Relaxed structures: amorphous Si54Sr33Al13 oxide

A learned potential made each cell by melting and quenching, and set its density. DFT then relaxed only the atoms.

A cell of the glass (Al4O50Si17Sr10), relaxed in r2SCAN:
81
Lattice="10.6081 0 0 0 10.6081 0 0 0 10.6081" pbc="T T T"
O 3.374 5.563 0.421
Sr 2.339 0.581 0.501
Si 8.646 1.143 0.503
O 8.328 2.718 0.488
O 1.261 8.77 0.527
O 7.192 0.387 0.906
O 9.711 6.035 1.093
O 4.726 0.997 1.224
O 7.262 6.69 1.247
O 9.675 0.756 1.705
O 8.942 8.584 1.847
Si 8.693 6.959 1.929
Si 1.705 8.494 2.013
Si 5.97 0.494 2.063
Al 3.362 5.907 2.146
O 3.192 9.246 2.254
O 1.884 6.91 2.369
O 2.013 1.906 2.455
O 4.618 7.024 2.619
O 5.753 9.538 2.585
Al 9.768 9.87 2.69
Sr 9.016 3.19 2.829
O 0.513 4.113 2.927
Si 4.508 8.562 2.992
O 3.13 4.432 3.062
O 0.784 9.284 3.102
Si 1.888 3.323 3.173
O 6.517 1.434 3.297
O 8.894 6.576 3.553
Sr 2.505 0.361 4.32
O 9.182 10.357 4.255
Sr 0.714 5.958 4.515
O 4.125 8.794 4.583
O 4.321 1.8 4.737
O 1.934 3.058 4.817
Si 5.875 1.548 4.88
O 8.255 4.644 5.01
Si 8.151 6.294 4.993
O 8.757 2.165 5.239
O 6.761 6.927 5.281
O 2.947 6.481 5.439
Si 9.497 0.706 5.482
O 0.482 1.214 5.489
Sr 4.029 4.169 5.539
O 6.374 3.023 5.613
O 6.392 0.397 5.801
Si 3.465 7.924 5.816
Si 7.931 3.367 5.998
O 9.312 6.829 6.101
Si 1.007 2.682 6.209
O 0.213 4.134 6.277
O 2.219 8.914 6.361
Sr 6.989 8.968 6.576
O 9.164 10.581 6.88
O 4.594 7.973 6.999
O 2.39 2.804 7.151
O 8.305 3.607 7.534
O 10.577 2.18 7.702
Si 9.504 7.034 7.742
Al 10.137 3.957 7.926
O 0.403 7.706 7.924
Si 1.555 8.866 7.882
Al 10.096 0.577 8.252
O 8.323 7.859 8.418
O 0.985 10.262 8.397
O 3.457 4.726 8.531
O 9.668 5.612 8.504
Si 4.41 8.187 8.623
Si 2.421 3.411 8.691
O 2.781 8.312 8.83
O 0.985 4.048 9.105
O 5.313 9.414 9.079
O 4.937 6.809 9.335
O 3.1 2.312 9.627
O 9.078 0.518 9.687
Sr 5.472 1.895 9.758
Si 4.384 5.309 9.777
O 5.599 4.308 10.006
Sr 7.886 5 10.19
Sr 0.997 6.348 10.314
Sr 7.197 8.675 10.481

A cell of the glass (Al4O48Si16Sr10), relaxed in r2SCAN:
78
Lattice="10.4811 0 0 0 10.4811 0 0 0 10.4811" pbc="T T T"
Si 2.462 8.697 0.056
O 0.957 8.087 0.193
O 3.509 1.54 0.457
Si 9.839 7.859 0.572
O 5.761 6.354 0.697
Sr 0.785 4.96 0.787
O 0.941 0.881 0.873
Sr 6.755 10.291 0.86
O 3.11 4.168 0.986
O 9.203 9.283 0.951
O 8.709 1.329 1.206
Si 8.758 2.937 1.23
Si 2.449 0.719 1.378
O 2.845 9.607 1.389
O 7.196 3.435 1.505
Al 9.993 0.204 1.629
O 9.677 6.635 1.554
O 9.828 3.535 2.271
Si 5.759 6.678 2.308
O 7.026 7.624 2.677
O 2.632 1.392 2.859
O 4.382 7.192 2.872
Si 6.476 3.596 2.983
O 6.092 5.209 3.034
O 5.036 2.789 3.08
Sr 3.422 4.996 3.221
O 7.15 10.241 3.218
O 1.101 5.665 3.335
O 0.014 10.463 3.268
Sr 8.852 5.783 3.576
Si 3.819 1.94 3.909
Si 7.234 8.788 3.89
O 7.489 3.256 4.146
Sr 0.561 2.259 4.219
O 8.739 8.397 4.402
Al 10.232 9.295 4.544
O 4.436 0.676 4.604
O 2.987 3.052 4.73
Sr 3.689 8.777 4.684
Si 1.205 6.355 4.791
O 0.911 7.969 4.779
O 6.138 8.607 5.041
Sr 6.681 1.199 5.286
O 2.644 6.089 5.455
O 10.4 5.465 5.567
O 10.264 0.088 5.839
O 5.444 2.813 6.891
Sr 3.543 4.381 6.938
O 3.905 9.331 7.007
O 0.981 3.621 7.084
Si 10.316 4.802 7.073
O 7.941 0.089 7.214
Si 9.52 10.407 7.269
O 8.121 6.944 7.397
Sr 6.257 8.61 7.448
O 2.433 1.125 7.549
O 8.97 3.989 7.544
O 9.997 8.93 7.851
O 0.096 6.133 8.022
Si 3.455 10.432 8.046
Si 9.454 7.396 8.118
O 10.027 1.351 8.201
Al 1.225 2.179 8.151
Si 5.498 2.232 8.371
O 4.877 0.724 8.542
O 5.197 6.403 8.626
Al 8.731 2.605 8.665
O 7.03 2.31 8.959
Sr 7.27 5.323 9.212
O 4.547 3.261 9.299
O 2.658 9.71 9.301
O 1.884 3.099 9.489
O 9.065 7.337 9.705
O 5.71 8.667 9.934
Si 4.977 7.246 9.981
O 9.143 3.465 10.187
Si 3.284 3.055 10.349
O 3.398 7.383 10.418

A cell of the glass (Al4O50Si17Sr10), relaxed in r2SCAN:
81
Lattice="10.6081 0 0 0 10.6081 0 0 0 10.6081" pbc="T T T"
Sr 3.516 4.527 0.059
O 8.126 9.935 0.316
O 8.321 4.883 0.624
Si 1.827 7.335 0.784
O 3.051 8.379 0.789
Si 6.599 9.978 0.838
O 5.856 0.817 0.853
O 0.905 3.429 0.901
Al 6.574 2.402 0.992
O 5.268 3.51 1.306
O 0.445 7.985 1.265
O 2.257 6.082 1.84
Sr 0.03 10.316 1.991
O 7.294 6.944 2.058
O 1.991 1.31 2.213
O 7.859 2.286 2.167
Sr 9.635 6.172 2.263
Si 1.25 2.697 2.36
O 6.409 9.36 2.356
O 10.378 2.393 3.017
Sr 6.356 4.794 2.99
O 2.183 3.836 3.115
Si 6.885 8.037 3.153
Si 8.816 2.802 3.341
Si 2.087 5.476 3.373
Sr 4.328 1.21 3.49
O 8.703 4.384 3.597
O 8.234 8.296 4.048
O 0.722 5.843 4.068
O 5.782 7.185 4.09
O 3.422 6.058 4.16
O 10.34 9.894 4.305
O 5.893 2.838 4.403
O 5.755 10.233 4.723
O 8.424 2.146 4.808
Si 4.591 6.686 5.078
Si 9.176 9.143 5.082
O 2.712 0.916 5.339
Si 6.992 2.618 5.527
Sr 9.973 4.389 5.802
Sr 1.757 9.385 5.924
O 5.107 5.427 6.033
O 3.438 3.367 6.105
O 4.205 7.923 6.052
O 8.154 9.976 6.078
Si 6.542 10.396 6.051
O 10.028 8.226 6.16
Si 2.329 2.145 6.31
O 0.841 2.661 6.338
O 7.3 3.896 6.445
O 8.297 6.343 6.501
O 6.607 1.368 6.595
Si 3.947 4.588 7.037
Al 6.91 5.475 7.227
O 2.81 5.683 7.334
Si 9.436 7.165 7.304
O 5.856 9.618 7.344
Si 5.011 8.193 7.513
O 0.046 6.126 7.618
O 2.789 1.609 7.858
O 6.01 6.985 7.882
O 1.105 10.119 8.144
O 4.7 4.089 8.364
Al 1.491 5.708 8.472
O 3.827 8.426 8.548
O 8.991 8.007 8.582
Sr 5.217 1.698 8.683
Sr 9.292 10.328 8.662
O 7.623 5.068 8.795
Si 1.992 0.617 8.884
O 1.553 4.04 9.112
O 9.643 3.356 9.477
O 0.856 1.494 9.746
O 3.223 0.163 9.844
Si 0.553 3.097 9.934
Si 8.184 4.028 9.889
O 7.202 2.712 9.978
O 1.825 6.531 9.978
Sr 7.378 7.159 10.134
Al 3.913 9.167 10.123
O 5.65 9.071 10.458

A cell of the glass (Al4O48Si16Sr10), relaxed in r2SCAN:
78
Lattice="10.4811 0 0 0 10.4811 0 0 0 10.4811" pbc="T T T"
O 6.642 0.925 0.046
O 10.08 8.003 0.101
O 4.527 2.694 0.237
Si 7.996 1.763 0.344
Si 0.763 4.37 0.271
O 2.2 5.202 0.29
O 4.922 8.644 0.523
O 9.998 5.406 0.589
Si 4.052 10.018 0.702
O 9.126 0.762 0.874
O 2.564 9.892 1.211
Si 9.892 6.885 1.295
Al 5.642 1.914 1.398
O 0.745 3.178 1.414
O 7.319 2.717 1.51
Sr 7.274 9.506 1.563
O 4.948 0.305 1.852
O 8.369 7.046 1.899
Sr 4.323 5.107 2.234
O 0.492 7.013 2.445
O 5.229 2.664 3.039
O 6.073 7.655 3.019
Si 0.723 3.479 3.084
O 1.766 4.733 3.097
O 3.042 6.914 3.12
Si 7.462 6.943 3.358
Si 1.602 6.343 3.48
Sr 4.002 8.956 3.587
O 9.798 3.869 3.685
O 1.32 2.184 3.893
Sr 7.836 2.542 3.869
O 7.313 5.506 4.041
O 7.62 10.452 4.02
O 8.357 7.902 4.382
Si 4.644 2.874 4.543
O 4.203 4.387 4.67
O 3.576 1.706 5.034
O 1.034 6.51 4.956
Si 8.175 9.396 5.082
Si 1.963 1.879 5.382
O 5.898 2.544 5.584
Sr 9.39 5.554 5.584
O 9.555 9.724 5.829
Sr 5.426 6.054 5.906
O 4.012 8.266 5.911
O 1.545 0.459 6.055
O 1.657 3.074 6.414
O 7.088 9.177 6.376
Sr 1.991 7.42 6.9
Sr 4.826 10.105 7.047
Al 0.133 10.437 6.978
O 7.602 6.667 7.051
Si 6.138 2.781 7.21
O 9.13 3.695 7.175
O 7.408 1.75 7.411
O 6.273 4.292 7.604
Si 7.299 8.111 7.624
O 10.001 1.238 7.977
O 4.894 2.037 8.002
Si 8.84 2.344 7.968
Al 1.802 3.465 8.094
O 2.867 4.892 8.208
O 10.286 6.707 8.191
O 0.512 9.264 8.313
O 5.861 8.124 8.414
O 8.43 8.582 8.706
Sr 8.297 5.162 8.906
Si 10 8.092 8.911
O 2.514 2.152 9.035
O 3.104 7.323 9.121
O 0.527 3.816 9.278
Si 4.058 1.883 9.409
Si 3.176 5.729 9.547
O 8.486 2.709 9.561
O 4.085 0.251 9.672
Al 4.786 7.572 9.678
O 4.705 5.842 10.18
Sr 0.856 0.627 10.458

A cell of the glass (Al4O48Si16Sr10), relaxed in r2SCAN:
78
Lattice="10.4811 0 0 0 10.4811 0 0 0 10.4811" pbc="T T T"
O 1.726 6.429 0.04
Si 1.241 9.801 0.092
O 2.829 9.864 0.309
O 0.426 0.682 0.359
O 7.565 7.989 0.362
O 5.375 5.238 0.581
O 3.392 2.049 0.888
Sr 4.805 7.853 1.001
O 0.671 8.643 1.108
Sr 8.78 9.977 1.212
O 6.511 0.703 1.261
Sr 0.911 2.89 1.42
Si 1.406 7.191 1.463
O 9.178 2.65 2.221
Si 5.497 4.927 2.175
O 0.16 6.43 2.203
O 2.731 7.29 2.319
O 6.804 3.969 2.36
Al 3.794 2.479 2.548
Si 5.961 0.297 2.761
O 4.184 4.161 2.758
O 5.106 9.441 2.84
O 5.545 6.309 2.992
Si 8.193 3.545 3.071
O 5.033 1.493 3.327
O 7.453 0.057 3.471
O 2.314 2.209 3.502
O 8.885 5.012 3.484
Si 10.41 5.581 3.568
O 1.136 4.532 3.656
O 9.295 8.927 4.33
Sr 3.1 10.371 4.275
Sr 3.345 6.104 4.393
O 7.756 2.869 4.531
Sr 7.218 7.021 4.516
O 1.564 8.61 4.788
Al 1.511 3.071 4.904
O 10.322 6.587 4.894
Si 8.125 10.001 4.88
Si 0.088 8.218 5.154
O 10.272 3.072 5.313
O 8.962 0.732 5.568
Si 8.878 2.373 5.61
O 7.056 9.262 5.776
O 1.855 1.549 6.064
O 2.194 4.345 6.055
O 5.234 6.727 6.289
O 7.648 5.706 6.442
O 4.243 0.502 6.524
O 10.181 8.543 6.724
O 8.471 2.725 7.128
Si 3.021 1.339 7.164
Sr 6.034 2.463 7.27
Sr 9.726 4.947 7.321
Si 6.321 6.047 7.284
O 3.608 2.844 7.578
Si 2.388 3.972 7.646
Sr 5.216 8.975 7.594
O 1.301 6.974 8.026
O 5.87 4.74 8.151
Si 0.119 8.062 8.21
O 1.004 3.462 8.307
Sr 10.214 1.265 8.357
O 6.728 7.21 8.448
O 3.013 5.164 8.54
O 2.521 0.825 8.622
O 9.345 7.309 8.88
Si 2.543 6.605 9.091
O 0.614 9.332 9.082
O 3.71 7.665 9.153
O 5.206 0.548 9.481
O 7.953 0.585 9.578
Si 7.889 7.011 9.633
Al 6.402 4.509 9.84
O 6.475 2.765 9.877
O 7.936 5.399 9.86
Al 3.542 0.853 10.1
Si 6.585 1.176 10.163

A cell of the glass (Al4O50Si17Sr10), relaxed in r2SCAN:
81
Lattice="10.6081 0 0 0 10.6081 0 0 0 10.6081" pbc="T T T"
O 2.292 10.482 0.128
O 4.915 2.807 0.816
Si 5.562 1.32 0.907
O 1.503 2.324 0.944
O 3.467 8.299 0.929
O 4.086 5.714 0.966
O 1.505 6.34 1.142
O 8.867 10.416 1.168
O 4.641 0.052 1.346
O 8.693 2.993 1.331
O 10.056 8.067 1.292
Si 3.168 9.905 1.345
O 6.798 4.866 1.497
O 9.511 5.462 1.528
Si 3.049 6.851 1.522
O 7.43 8.129 1.631
Al 5.088 4.342 1.674
Si 10.605 6.633 1.792
Si 8.739 8.954 1.924
O 6.745 1.273 2.014
Al 8.529 1.351 2.021
Si 8.297 4.423 2.006
O 2.647 10.132 2.821
O 3.006 7.037 3.133
O 4.34 4.176 3.232
O 9.621 1.309 3.361
Sr 1.584 1.698 3.359
O 0.337 6.653 3.409
O 9.045 9.11 3.54
O 8.323 4.377 3.646
Sr 5.204 10.393 4.062
Si 1.752 6.984 4.157
Al 9.285 0.007 4.429
O 4.059 1.803 4.481
Si 4.604 3.291 4.549
O 6.608 6.117 4.66
Si 7.216 4.656 4.837
O 6.203 3.375 4.89
O 1.584 8.361 4.949
O 7.75 0.316 5.246
O 2.196 5.847 5.192
Sr 8.835 7.24 5.461
O 0.122 10.501 5.472
O 1.457 3.248 5.617
O 3.941 4.059 5.894
O 4.578 9.035 6.041
Si 2.314 4.477 6.109
Sr 4.724 6.609 6.076
Si 1.074 9.369 6.121
O 7.91 4.73 6.336
O 10.486 5.936 6.838
O 2.326 10.193 6.81
Si 7.829 10.509 6.822
O 8.164 8.947 6.925
Sr 0.576 1.775 7.333
O 0.422 8.445 7.263
Si 3.593 9.206 7.292
O 6.359 0.342 7.5
O 2.31 5.13 7.599
O 8.917 0.727 7.691
Al 1.349 6.846 7.67
O 2.935 7.754 7.668
Si 7.204 4.946 7.844
Sr 4.718 2.407 8.035
O 6.003 5.989 7.964
Si 10.045 5.37 8.307
O 6.814 3.513 8.439
O 10.352 3.824 8.65
O 4.341 9.883 8.599
O 8.465 5.66 8.688
Si 5.917 10.235 8.923
O 2.475 2.087 9.107
O 0.44 6.361 9.186
Sr 9.551 9.318 9.202
Sr 8.611 2.311 9.505
O 6.869 9.115 9.461
O 0.177 0.896 9.624
O 5.955 0.978 9.93
Sr 1.819 4.32 10.068
Si 1.598 1.304 10.292
Sr 6.355 7.019 10.45
